Relaxed structures: Si0.59375Ge0.40625/Si on Si0.875Ge0.125(001)

Each layer is strained to the substrate's lattice, and an alloy is one quasirandom cell.

Bulk Si0.59375Ge0.40625, strained in its (001) plane (13 Ge and 19 Si atoms), relaxed in r2SCAN+rVV10:
32
Lattice="7.7202 0 0 0 7.7202 0 0 0 11.1073" pbc="T T T"
Ge 0.015 0.027 0.72
Ge 0.01 3.835 0.726
Si 3.849 3.888 0.731
Ge 3.846 7.689 0.727
Si 1.927 0.003 2.138
Si 1.954 3.858 2.112
Si 5.766 3.881 2.082
Si 5.794 7.7 2.107
Si 1.941 1.938 3.476
Ge 5.779 1.941 3.483
Si 1.911 5.784 3.455
Si 5.811 5.779 3.461
Si 0.032 1.962 4.843
Si 0.009 5.757 4.822
Ge 3.853 5.787 4.849
Si 3.827 1.935 4.871
Si 3.845 0.025 6.219
Si 3.824 3.837 6.238
Si 0.038 3.867 6.216
Ge 0.014 7.713 6.194
Ge 5.764 0.004 7.603
Si 1.928 3.859 7.627
Ge 5.794 3.856 7.574
Ge 1.955 0 7.656
Ge 5.812 1.939 9.041
Si 1.91 1.961 9.021
Si 1.962 5.757 9.014
Ge 5.755 5.781 9.034
Si 0.029 1.935 10.409
Ge 3.829 1.963 10.437
Ge 0.033 5.786 10.402
Si 3.826 5.757 10.43

A superlattice of the two layers (18 Ge and 78 Si atoms), relaxed in r2SCAN:
96
Lattice="7.7202 0 0 0 7.7202 0 0 0 32.8969" pbc="T T T"
Ge 0 0.001 0.712
Ge 0.002 3.859 0.707
Si 3.858 3.863 0.707
Ge 3.861 7.716 0.723
Si 1.926 0.004 2.12
Si 1.955 3.857 2.089
Si 5.765 3.88 2.079
Si 5.795 7.7 2.119
Si 1.916 5.782 3.439
Si 1.935 1.939 3.462
Ge 5.785 1.944 3.484
Si 5.805 5.775 3.461
Si 0.036 1.963 4.842
Si 0.013 5.755 4.81
Ge 3.848 5.786 4.847
Si 3.823 1.936 4.86
Si 3.843 0.026 6.214
Si 3.822 3.835 6.235
Si 0.04 3.869 6.213
Ge 0.015 7.71 6.19
Ge 5.762 0.004 7.602
Si 1.928 3.86 7.626
Ge 5.794 3.856 7.572
Ge 1.956 0 7.657
Ge 5.813 1.94 9.045
Si 1.91 1.963 9.022
Si 1.963 5.756 9.017
Ge 5.754 5.78 9.039
Si 0.032 1.937 10.415
Ge 3.828 1.967 10.445
Ge 0.035 5.786 10.408
Si 3.824 5.755 10.439
Ge 0.02 0.028 11.833
Ge 0.013 3.834 11.844
Ge 3.841 7.69 11.84
Si 3.846 3.889 11.858
Si 1.949 3.858 13.245
Si 5.771 3.881 13.204
Si 5.794 7.701 13.21
Si 1.927 0.004 13.262
Si 1.94 1.934 14.61
Ge 5.78 1.931 14.592
Si 1.904 5.788 14.588
Si 5.817 5.79 14.569
Si 0.021 1.934 15.97
Si 3.839 1.929 15.991
Ge 3.864 5.792 15.958
Si 7.717 5.786 15.958
Si 3.858 0.018 17.349
Si 3.859 3.843 17.347
Si 0.001 3.862 17.323
Si 0.002 7.719 17.316
Si 5.797 0.005 18.683
Si 1.925 3.862 18.689
Si 5.795 3.856 18.685
Si 1.923 7.719 18.687
Si 1.924 1.93 20.04
Si 5.796 1.93 20.042
Si 1.928 5.79 20.042
Si 5.792 5.791 20.034
Si 0 1.93 21.4
Si 3.86 1.929 21.389
Si 3.862 5.791 21.39
Si 7.718 5.79 21.394
Si 3.861 0 22.745
Si 0 3.861 22.749
Si 3.861 3.86 22.744
Si 0 7.719 22.749
Si 5.79 0 24.1
Si 1.93 3.861 24.1
Si 5.79 3.86 24.101
Si 1.931 7.719 24.099
Si 1.93 1.929 25.453
Si 5.791 1.929 25.453
Si 1.93 5.791 25.454
Si 5.79 5.791 25.455
Si 0 1.928 26.808
Si 3.86 1.93 26.806
Si 0 5.791 26.81
Si 3.86 5.79 26.806
Si 0 0.001 28.168
Si 3.861 0 28.158
Si 0 3.859 28.16
Si 3.86 3.86 28.158
Si 1.936 0.001 29.517
Si 5.785 -0.001 29.518
Si 1.931 3.858 29.511
Si 5.789 3.86 29.512
Si 1.936 1.932 30.872
Si 5.784 1.933 30.868
Si 1.934 5.788 30.865
Si 5.786 5.787 30.871
Si 7.718 1.93 32.205
Si 3.863 1.951 32.234
Si 0.003 5.79 32.206
Si 3.857 5.769 32.226
